Relaxed surfaces of KBiOsScO6 (R3)

Miller indices refer to the conventional cell with roughly a = 5.7 Å, c = 14.3 Å. A slab's termination, or an adsorbate's site, needn't be the most stable one. Unless it was free, the lattice is the bulk crystal's, which may come from another functional.

A (01-12) slab (8 Bi, 8 K, 48 O, 8 Os and 8 Sc atoms, net moment 2.2 μB), relaxed in r2SCAN with the first 34 atoms held:
80
Lattice="5.7708 0 0 0.0051 11.3154 0 0 0 31.6941" pbc="T T F"
Bi 0.854 0.004 12.212
Bi 0.856 5.662 12.212
O 4.918 1.333 13.732
O 1.785 1.443 13.656
O 4.92 6.99 13.732
O 1.787 7.1 13.656
Os 0.378 2.827 13.871
O 1.634 4.361 13.875
Os 0.381 8.485 13.871
O 1.637 10.019 13.875
Sc 3.422 5.656 13.979
Sc 3.424 11.313 13.979
O 4.666 4.059 14.091
O 4.668 9.717 14.091
O 0.291 2.675 15.847
O 0.293 8.333 15.847
O 3.362 0.242 15.985
K 0.56 5.655 15.972
O 3.365 5.9 15.985
K 0.562 11.313 15.972
Bi 3.856 2.832 16.245
Bi 3.858 8.49 16.245
O 4.787 4.271 17.69
O 4.789 9.928 17.69
O 2.149 4.16 17.766
O 2.151 9.818 17.766
O 4.634 1.531 17.909
Os 3.38 5.655 17.905
O 4.636 7.189 17.909
Os 3.383 11.313 17.905
Sc 0.65 2.826 18.012
Sc 0.653 8.484 18.012
O 1.894 1.229 18.125
O 1.897 6.887 18.125
O 3.249 0.16 7.832
K 0.4 5.826 7.765
O 5.725 8.382 7.816
K 0.361 11.085 7.756
O 3.248 6.08 7.874
Bi 3.685 8.352 8.152
Bi 3.224 2.698 8.355
O 1.861 4.155 9.397
O 4.549 4.206 9.451
O 1.821 1.526 9.582
O 4.537 1.536 9.658
Os 3.149 5.682 9.742
O 4.507 9.901 9.734
O 1.804 9.951 9.713
Os 3.176 11.275 9.701
O 4.406 7.171 9.914
Sc 0.404 8.505 9.915
Sc 0.305 2.902 10.024
O 1.677 6.916 10.013
O 3.003 5.414 11.745
O 2.997 11.3 11.749
O 0.391 3.048 11.921
K 3.316 8.528 11.93
K 3.328 2.788 11.97
O 0.373 8.762 11.961
O 3.527 5.557 19.852
O 3.472 11.196 19.87
K 3.488 2.845 20.026
K 3.443 8.486 19.969
O 0.509 8.599 20.015
O 0.544 2.684 20.054
Bi 0.692 0.449 20.327
Bi 0.536 5.69 20.582
O 5.066 1.347 21.841
O 1.945 1.386 21.834
O 1.837 4.298 21.805
Sc 3.452 5.685 21.784
O 1.88 7.068 21.771
O 5.02 7.063 21.824
Os 0.554 8.608 21.836
Sc 3.508 11.259 21.839
O 5.043 4.308 21.882
O 1.907 9.908 22.003
O 4.956 9.839 22.144
Os 0.576 2.856 22.169
O 0.576 2.788 23.849

A (01-12) slab (4 Bi, 4 K, 24 O, 4 Os and 4 Sc atoms), relaxed in r2SCAN with the first 18 atoms held:
40
Lattice="5.6577 0 0 -0.0026 5.7708 0 0 0 29.9382" pbc="T T F"
K 2.829 3.327 11.939
O 2.586 0.361 11.951
Bi 5.653 0.854 12.212
O 4.214 1.784 13.656
O 4.323 4.917 13.732
Os 2.831 0.377 13.871
O 1.296 1.633 13.875
Sc 0 3.419 13.979
O 1.597 4.664 14.091
O 2.983 0.29 15.847
K 0.002 0.557 15.972
O 5.414 3.362 15.985
Bi 2.824 3.855 16.245
O 1.385 4.785 17.69
O 1.496 2.147 17.766
Os 0.001 3.378 17.905
O 4.124 4.633 17.909
Sc 2.831 0.649 18.012
K 0.098 0.462 7.764
O 3.042 5.763 7.852
O 5.292 3.258 7.97
Bi 3.062 3.722 8.159
O 1.484 1.938 9.678
O 1.326 4.586 9.711
Os 0.039 3.183 9.845
Sc 2.849 0.444 9.892
O 4.121 4.386 9.958
O 4.47 1.671 10.071
O 0.181 3.044 11.844
O 4.42 1.899 18.174
O 0.147 3.348 19.904
O 2.579 0.591 20.035
K 2.837 3.53 19.998
Bi 5.589 1.012 20.393
O 4.185 2.007 21.76
Os 2.793 0.556 21.878
O 1.263 1.85 21.948
Sc 0.04 3.645 21.881
O 4.34 5.134 21.861
O 1.566 4.922 22.186

A (02-21) slab (10 Bi, 10 K, 60 O, 10 Os and 10 Sc atoms, net moment 0.7 μB), relaxed in r2SCAN with the first 34 atoms held:
100
Lattice="10.0545 0 0 3.1651 10.8542 0 0 0 27.5719" pbc="T T F"
Sc 6.827 3.894 11.954
Sc 8.409 9.321 11.954
O 4.095 0.313 12.344
O 5.678 5.74 12.344
O 9.037 0.144 12.552
K 10.163 2.918 12.55
O 4.875 3.116 12.607
O 10.619 5.571 12.552
K 11.745 8.345 12.55
O 6.458 8.543 12.607
Os 3.342 1.971 13.129
Os 4.925 7.398 13.129
O 1.792 0.876 13.511
O 3.375 6.303 13.511
Bi 7.322 0.796 13.839
O 7.66 3.932 13.802
Bi 8.905 6.223 13.839
O 9.243 9.359 13.802
O 2.496 3.522 13.932
O 4.078 8.949 13.932
Sc 1.799 5.369 14.368
Sc 3.382 10.796 14.368
O 9.122 1.789 14.757
O 10.705 7.216 14.757
O 4.009 1.62 14.965
K 5.135 4.393 14.964
O 9.902 4.592 15.02
O 5.592 7.047 14.965
K 6.718 9.82 14.964
O 11.485 10.019 15.02
Os 8.369 3.446 15.542
Os 9.952 8.873 15.542
O 6.819 2.351 15.924
O 8.402 7.779 15.924
O 5.562 4.574 6.964
O 7.104 10.026 6.953
O 3.332 3.085 8.414
Os 4.622 4.35 8.354
O 4.91 8.51 8.434
Os 6.182 9.794 8.353
O 7.726 0.951 8.948
O 9.29 6.331 8.94
O 2.479 0.484 9.3
Bi 8.562 3.077 9.323
O 4.064 5.892 9.295
Bi 10.193 8.577 9.342
Sc 1.786 2.389 9.636
Sc 3.365 7.79 9.636
K 5.159 1.339 9.923
O 10.698 4.137 9.89
K 6.746 6.774 9.905
O 12.214 9.492 9.855
O 9.975 1.601 10.054
O 5.435 4.032 10.118
O 11.543 6.966 10.062
O 7.003 9.464 10.116
Os 8.43 0.391 10.591
Os 10 5.81 10.566
O 8.366 4.823 11.013
O 9.943 10.188 10.969
O 7.677 2.211 11.199
O 9.231 7.596 11.201
O 2.636 2.445 11.368
O 4.21 7.87 11.368
Bi 5.411 10.232 11.546
Bi 3.829 4.805 11.55
O 2.598 5.372 16.243
O 4.179 10.795 16.242
Bi 2.314 2.21 16.281
O 7.563 5.022 16.277
Bi 3.894 7.632 16.281
O 9.146 10.45 16.274
Sc 5.278 1.409 16.842
Sc 6.861 6.836 16.841
O 4.073 3.225 17.147
O 5.653 8.654 17.147
K 8.548 0.367 17.417
O 3.333 0.624 17.417
O 9.016 3.075 17.377
K 10.132 5.793 17.416
O 4.917 6.051 17.417
O 10.597 8.504 17.379
Os 3.409 4.872 18.053
Os 4.988 10.3 18.051
O 1.829 3.82 18.516
O 3.408 9.25 18.516
O 6.23 1.669 18.609
O 7.812 7.097 18.609
O 1.001 1.024 18.763
Bi 7.131 3.529 18.791
O 2.588 6.452 18.767
Bi 8.718 8.955 18.789
Sc 10.26 2.783 18.958
Sc 11.843 8.209 18.96
O 4.395 4.448 19.529
O 5.969 9.876 19.527
K 3.665 1.826 19.857
K 5.246 7.248 19.859
O 8.679 3.071 20.089
O 10.262 8.495 20.09

A (0001) slab (6 Bi, 6 K, 36 O, 6 Os and 6 Sc atoms), relaxed in r2SCAN with the first 20 atoms held:
60
Lattice="5.6577 0 0 -0.0044 9.7863 0 0 0 28.6003" pbc="T T F"
Sc 2.822 1.654 12.537
Sc 5.649 6.547 12.537
O 4.418 2.266 13.627
O 1.487 2.705 13.632
O 5.405 4.861 13.625
O 1.587 7.159 13.627
O 4.313 7.598 13.632
O 2.574 9.754 13.625
Bi 5.645 0.032 14.179
Bi 2.814 4.925 14.179
Os 5.649 3.287 14.726
Os 2.818 8.18 14.726
O 0.144 1.609 15.772
O 4.115 3.995 15.763
O 1.375 4.261 15.764
O 2.971 6.502 15.772
O 1.284 8.888 15.763
O 4.202 9.154 15.764
K 2.821 1.657 16.063
K 5.648 6.55 16.063
Sc 5.653 3.28 7.961
Sc 2.822 8.173 7.961
O 5.437 1.587 8.748
O 1.571 3.934 8.742
O 4.3 4.321 8.746
O 2.606 6.48 8.748
O 4.397 8.827 8.742
O 1.469 9.214 8.746
Bi 2.819 1.637 9.434
Bi 5.646 6.53 9.434
Os 5.653 0.017 9.904
Os 2.822 4.91 9.904
O 4.122 0.75 10.941
O 1.393 0.978 10.945
O 2.954 3.226 10.935
O 1.291 5.643 10.941
O 4.22 5.872 10.945
O 0.123 8.119 10.935
K 5.652 3.28 11.378
K 2.821 8.173 11.378
Sc 5.654 0.021 17.343
Sc 2.823 4.914 17.343
O 1.566 0.687 18.402
O 4.263 1.028 18.38
O 2.606 3.228 18.391
O 4.393 5.58 18.402
O 1.432 5.921 18.38
O 5.433 8.121 18.391
Bi 0.019 3.307 19.21
Bi 2.846 8.2 19.21
Os 2.829 1.652 19.491
Os -0.002 6.545 19.491
O 1.392 2.305 20.541
O 4.134 2.556 20.524
O 4.219 7.199 20.541
O 1.303 7.449 20.524
O 2.986 0.059 20.554
O 0.155 4.952 20.554
K 0.011 0.016 21.133
K 2.837 4.909 21.133

A (11-20) slab (4 Bi, 4 K, 24 O, 4 Os and 4 Sc atoms), relaxed in r2SCAN with the first 16 atoms held:
40
Lattice="5.7708 0 0 0.2305 8.067 0 0 0 27.075" pbc="T T F"
O 0.127 4.112 11.898
Bi 3.39 0.339 12.137
Sc 0.184 2.106 12.143
K 3.093 4.099 12.143
Os 5.914 6.032 12.143
O 5.826 8.008 12.295
O 4.168 2.003 13.438
O 1.549 5.817 13.527
O 4.682 5.893 13.637
O 1.428 2.219 13.74
O 2.896 0.079 14.727
K 0.091 0.067 14.972
Os 2.912 1.999 14.972
Bi 0.618 4.373 14.966
Sc 3.184 6.14 14.972
O 2.824 3.975 15.123
O 1.675 2.287 7.853
O 4.634 2.166 8.193
Bi 0.363 3.47 9.03
K 0.046 0.023 9.068
O 2.92 0.068 9.12
Os 3.028 2.037 9.17
O 3.008 4.069 9.328
Sc 3.007 6.105 9.632
O 1.345 2.067 10.42
O 1.416 6.206 10.696
O 4.207 1.84 10.796
O 4.434 6.287 10.92
O 1.34 6.014 16.231
O 4.348 1.969 16.264
O 1.659 1.945 16.434
O 4.249 6.258 16.757
Sc 0.064 1.993 17.472
O 0.141 4.085 17.781
K 3.081 3.969 17.894
Os 0.237 6.06 17.908
O 5.999 8.054 17.945
Bi 3.356 7.43 18.35
O 1.852 6.029 18.9
O 4.699 6.142 19.319

A (11-23) slab (20 Bi, 20 K, 120 O, 20 Os and 20 Sc atoms), relaxed in r2SCAN with the first 80 atoms held:
200
Lattice="9.7863 0 0 3.2867 22.1405 0 0 0 28.0002" pbc="T T F"
Sc 1.631 3.181 11.808
Sc 9.793 8.717 11.808
Sc 8.168 14.252 11.808
Sc 6.543 19.787 11.808
O 2.558 5.16 12.138
O 10.72 10.695 12.138
O 9.095 16.23 12.138
O 7.47 21.765 12.138
O 3.317 2.121 12.154
O 7.185 5.205 12.216
O 1.692 7.656 12.154
O 5.56 10.74 12.216
O 9.854 13.191 12.154
O 3.935 16.275 12.216
O 8.229 18.726 12.154
O 12.097 21.81 12.216
Bi 8.147 1.767 12.642
Bi 6.522 7.302 12.642
Bi 4.897 12.837 12.642
Bi 3.272 18.372 12.642
Os 4.891 1.3 12.927
Os 3.267 6.835 12.927
Os 11.428 12.371 12.927
Os 9.803 17.906 12.927
K 1.628 0.15 13.61
O 6.57 0.478 13.592
K 9.79 5.686 13.61
O 4.945 6.013 13.592
K 8.165 11.221 13.61
O 3.32 11.549 13.592
K 6.54 16.756 13.61
O 11.481 17.084 13.592
O 5.474 3.004 13.652
O 1.02 3.061 13.738
O 3.849 8.539 13.652
O 9.182 8.596 13.738
O 2.225 14.074 13.652
O 7.557 14.131 13.738
O 10.386 19.609 13.652
O 5.932 19.666 13.738
Sc 6.526 4.628 14.239
Sc 4.901 10.163 14.239
Sc 3.276 15.698 14.239
Sc 11.437 21.233 14.239
O 3.918 1.116 14.647
O 9.078 1.071 14.57
O 8.212 3.567 14.586
O 7.453 6.606 14.57
O 2.293 6.651 14.647
O 6.587 9.102 14.586
O 5.828 12.141 14.57
O 10.455 12.186 14.647
O 4.962 14.637 14.586
O 4.203 17.676 14.57
O 8.83 17.721 14.647
O 3.337 20.172 14.586
Bi 3.255 3.213 15.073
Bi 1.63 8.748 15.073
Bi 9.791 14.284 15.073
Bi 8.166 19.819 15.073
Os 9.786 2.747 15.358
Os 8.161 8.282 15.358
Os 6.536 13.817 15.358
Os 4.911 19.352 15.358
K 6.523 1.597 16.042
O 1.678 1.925 16.023
K 4.898 7.132 16.042
O 9.839 7.46 16.023
K 3.273 12.667 16.042
O 8.214 12.995 16.023
K 11.434 18.202 16.042
O 6.589 18.53 16.023
O 10.369 4.45 16.083
O 8.744 9.986 16.083
O 7.119 15.521 16.083
O 5.494 21.056 16.083
O 5.915 4.507 16.169
O 4.29 10.042 16.169
O 2.665 15.578 16.169
O 10.826 21.113 16.169
Bi 2.503 16.021 7.738
Bi 4.29 10.162 8.087
O 5.074 2.733 8.198
O 9.929 19.407 8.224
O 5.693 0.17 8.341
O 4.131 5.662 8.315
O 2.337 14.124 8.392
K 9.842 2.771 8.591
Os 3.831 3.933 8.575
K 8.277 8.211 8.617
O 3.508 8.359 8.561
K 6.876 13.646 8.627
O 10.606 16.81 8.568
K 4.941 19.465 8.617
Os 8.666 20.596 8.606
O 1.076 0.036 8.898
O 9.255 5.566 8.89
O 2.553 11.201 8.878
O 5.98 16.754 8.944
O 7.8 11.11 9.06
O 3.335 17.163 9.422
Sc 6.588 1.825 9.464
Sc 4.932 7.278 9.464
O 5.811 9.256 9.54
Sc 3.44 12.963 9.549
Sc 11.394 18.509 9.47
O 2.423 3.467 9.607
O 5.141 11.783 9.566
O 7.242 20.187 9.64
O 8.263 0.77 9.767
O 7.43 3.599 9.808
O 6.686 6.344 9.81
O 12.384 20.194 9.846
O 10.283 9.215 9.87
Bi 10.29 11.241 9.922
O 8.749 14.752 9.871
O 4.48 14.703 10.095
Bi 8.353 16.734 10.071
Bi 2.873 0.552 10.337
Bi 1.222 6.105 10.295
Os 8.131 5.257 10.394
Os 5.016 16.429 10.43
Os 13.033 21.893 10.394
Os 6.684 10.839 10.495
O 0.875 1.441 11.084
O 9.867 4.393 11.101
O 9.085 6.912 11.116
K 11.39 15.269 11.095
K 3.282 9.69 11.23
O 6.633 15.775 11.23
O 5.334 18.191 11.16
O 4.975 21.069 11.152
O 5.87 1.589 11.264
O 4.311 7.138 11.315
O 7.107 12.568 11.278
O 2.657 12.682 11.307
O 10.79 18.183 11.273
K 4.958 4.27 11.391
O 7.93 9.777 11.354
K 9.851 20.896 11.403
Sc 3.302 0.525 16.641
Sc 1.688 6.014 16.647
Sc 9.816 11.567 16.661
Sc 8.209 17.127 16.653
O 3.341 4.92 16.758
O 8.228 21.47 16.766
O 2.656 8.153 16.927
O 8.868 2.327 16.985
O 4.273 2.518 16.959
O 10.755 13.635 16.999
O 9.138 19.069 17.002
O 7.137 8.205 17.087
Bi 6.304 10.308 17.11
O 1.634 10.534 17.113
O 5.714 13.404 17.109
O 9.818 16.066 17.145
Bi 4.493 16.354 17.112
O 4.087 18.617 17.082
Os 4.867 4.192 17.738
Os 9.761 20.779 17.74
Os 3.229 9.744 17.926
Os 11.398 15.199 17.95
Bi 8.265 4.936 17.99
Bi 3.309 21.599 17.985
O 2.527 16.828 18.342
O 3.909 11.41 18.381
O 3.303 14.36 18.42
O 6.674 0.535 18.472
O 5.011 9.057 18.458
K 6.53 19.725 18.493
O 11.432 20.049 18.516
O 6.493 3.554 18.574
O 1.633 6.093 18.649
O 5.074 6.118 18.564
K 8.212 14.224 18.587
O 3.249 0.462 18.65
O 8.985 11.479 18.698
O 7.253 17.033 18.69
K 1.608 2.747 18.767
K 9.886 8.345 18.792
Sc 4.808 13.182 18.821
Sc 8.144 2.104 18.862
Sc 6.468 7.623 18.949
Sc 3.177 18.758 19.005
O 7.952 6.509 19.317
O 4.224 20.307 19.324
O 9.085 3.739 19.423
O 3.767 3.999 19.385
O 2.503 9.174 19.414
O 8.716 20.622 19.404
O 9.449 0.804 19.466
O 10.61 14.905 19.468
Os 7.58 10.933 19.66
Os 5.86 16.511 19.682
Bi 4.944 0.478 19.792
Bi 3.287 5.974 19.834
O 6.34 12.145 20.016
O 5.743 14.772 20.006
O 7.436 9.22 20.118
O 4.654 17.694 20.226

A (11-23) slab (20 Bi, 20 K, 120 O, 20 Os and 20 Sc atoms, net moment 0.6 μB), relaxed in r2SCAN with the first 80 atoms held:
200
Lattice="9.7863 0 0 3.2867 22.1405 0 0 0 28.0002" pbc="T T F"
Sc 1.631 3.181 11.808
Sc 9.793 8.717 11.808
Sc 8.168 14.252 11.808
Sc 6.543 19.787 11.808
O 2.558 5.16 12.138
O 10.72 10.695 12.138
O 9.095 16.23 12.138
O 7.47 21.765 12.138
O 3.317 2.121 12.154
O 7.185 5.205 12.216
O 1.692 7.656 12.154
O 5.56 10.74 12.216
O 9.854 13.191 12.154
O 3.935 16.275 12.216
O 8.229 18.726 12.154
O 12.097 21.81 12.216
Bi 8.147 1.767 12.642
Bi 6.522 7.302 12.642
Bi 4.897 12.837 12.642
Bi 3.272 18.372 12.642
Os 4.891 1.3 12.927
Os 3.267 6.835 12.927
Os 11.428 12.371 12.927
Os 9.803 17.906 12.927
K 1.628 0.15 13.61
O 6.57 0.478 13.592
K 9.79 5.686 13.61
O 4.945 6.013 13.592
K 8.165 11.221 13.61
O 3.32 11.549 13.592
K 6.54 16.756 13.61
O 11.481 17.084 13.592
O 5.474 3.004 13.652
O 1.02 3.061 13.738
O 3.849 8.539 13.652
O 9.182 8.596 13.738
O 2.225 14.074 13.652
O 7.557 14.131 13.738
O 10.386 19.609 13.652
O 5.932 19.666 13.738
Sc 6.526 4.628 14.239
Sc 4.901 10.163 14.239
Sc 3.276 15.698 14.239
Sc 11.437 21.233 14.239
O 3.918 1.116 14.647
O 9.078 1.071 14.57
O 8.212 3.567 14.586
O 7.453 6.606 14.57
O 2.293 6.651 14.647
O 6.587 9.102 14.586
O 5.828 12.141 14.57
O 10.455 12.186 14.647
O 4.962 14.637 14.586
O 4.203 17.676 14.57
O 8.83 17.721 14.647
O 3.337 20.172 14.586
Bi 3.255 3.213 15.073
Bi 1.63 8.748 15.073
Bi 9.791 14.284 15.073
Bi 8.166 19.819 15.073
Os 9.786 2.747 15.358
Os 8.161 8.282 15.358
Os 6.536 13.817 15.358
Os 4.911 19.352 15.358
K 6.523 1.597 16.042
O 1.678 1.925 16.023
K 4.898 7.132 16.042
O 9.839 7.46 16.023
K 3.273 12.667 16.042
O 8.214 12.995 16.023
K 11.434 18.202 16.042
O 6.589 18.53 16.023
O 10.369 4.45 16.083
O 8.744 9.986 16.083
O 7.119 15.521 16.083
O 5.494 21.056 16.083
O 5.915 4.507 16.169
O 4.29 10.042 16.169
O 2.665 15.578 16.169
O 10.826 21.113 16.169
Bi 2.516 16.016 7.742
Bi 4.34 10.203 8.037
O 5.085 2.747 8.185
O 9.924 19.422 8.239
O 5.683 0.185 8.335
O 4.126 5.668 8.357
O 2.328 14.141 8.431
O 3.573 8.388 8.534
O 10.613 16.825 8.545
K 9.846 2.771 8.596
Os 3.838 3.936 8.576
K 8.295 8.237 8.626
K 6.962 13.566 8.572
K 4.941 19.454 8.624
Os 8.66 20.61 8.608
O 2.621 11.212 8.78
O 1.071 0.039 8.9
O 9.242 5.565 8.897
O 5.989 16.782 8.96
O 7.974 11.098 9.111
O 3.337 17.166 9.428
Sc 6.586 1.819 9.464
Sc 4.953 7.318 9.47
O 5.191 11.797 9.498
Sc 3.445 12.928 9.533
Sc 11.395 18.501 9.469
O 2.434 3.453 9.604
O 5.865 9.274 9.569
O 7.235 20.202 9.641
O 8.259 0.772 9.767
O 7.426 3.602 9.814
O 6.693 6.344 9.817
O 12.382 20.197 9.847
O 10.336 9.184 9.877
Bi 10.181 11.213 9.9
O 8.745 14.755 9.873
O 4.491 14.706 10.09
Bi 8.339 16.734 10.071
Bi 2.87 0.551 10.337
Bi 1.231 6.12 10.316
Os 8.133 5.253 10.394
Os 5.015 16.424 10.434
Os 13.031 21.892 10.394
Os 6.705 10.832 10.519
O 0.871 1.442 11.084
O 9.871 4.387 11.098
O 9.087 6.897 11.127
K 11.392 15.251 11.082
K 3.258 9.712 11.185
O 6.634 15.778 11.238
O 5.329 18.196 11.176
O 4.972 21.073 11.155
O 5.868 1.592 11.264
O 4.306 7.143 11.315
O 7.112 12.559 11.277
O 2.692 12.678 11.32
O 10.79 18.185 11.274
K 4.956 4.279 11.389
O 7.966 9.763 11.385
K 9.852 20.89 11.403
Sc 3.301 0.522 16.642
Sc 1.684 6.017 16.639
Sc 8.209 17.127 16.65
Sc 9.818 11.568 16.653
O 3.345 4.923 16.76
O 8.229 21.472 16.768
O 2.657 8.15 16.926
O 8.867 2.328 16.988
O 4.273 2.522 16.96
O 10.755 13.637 17.003
O 9.138 19.07 17.003
O 7.137 8.206 17.089
Bi 6.307 10.309 17.104
O 1.636 10.532 17.115
O 5.713 13.405 17.111
O 9.824 16.071 17.146
Bi 4.495 16.356 17.106
O 4.088 18.618 17.082
Os 4.869 4.195 17.736
Os 9.761 20.778 17.74
Os 3.231 9.743 17.925
Bi 8.273 4.939 17.997
Os 11.399 15.2 17.95
Bi 3.31 21.598 17.98
O 2.529 16.829 18.343
O 3.906 11.41 18.384
O 3.3 14.36 18.419
O 6.674 0.537 18.475
O 5.014 9.059 18.458
K 6.531 19.723 18.493
O 11.432 20.049 18.516
O 6.487 3.558 18.571
O 1.629 6.088 18.645
O 5.078 6.121 18.559
K 8.212 14.223 18.582
O 3.25 0.465 18.651
O 8.986 11.481 18.696
O 7.255 17.031 18.689
K 1.608 2.75 18.768
K 9.888 8.355 18.78
Sc 4.808 13.181 18.82
Sc 8.146 2.1 18.86
Sc 6.473 7.629 18.948
Sc 3.179 18.758 19.005
O 7.957 6.513 19.319
O 4.225 20.309 19.321
O 9.08 3.739 19.432
O 3.77 4.008 19.374
O 2.51 9.162 19.412
O 8.716 20.621 19.405
O 9.455 0.805 19.461
O 10.612 14.91 19.468
Os 7.582 10.936 19.658
Os 5.86 16.511 19.68
Bi 4.945 0.475 19.795
Bi 3.287 5.989 19.824
O 6.342 12.147 20.013
O 5.741 14.772 20.006
O 7.44 9.222 20.118
O 4.657 17.696 20.225
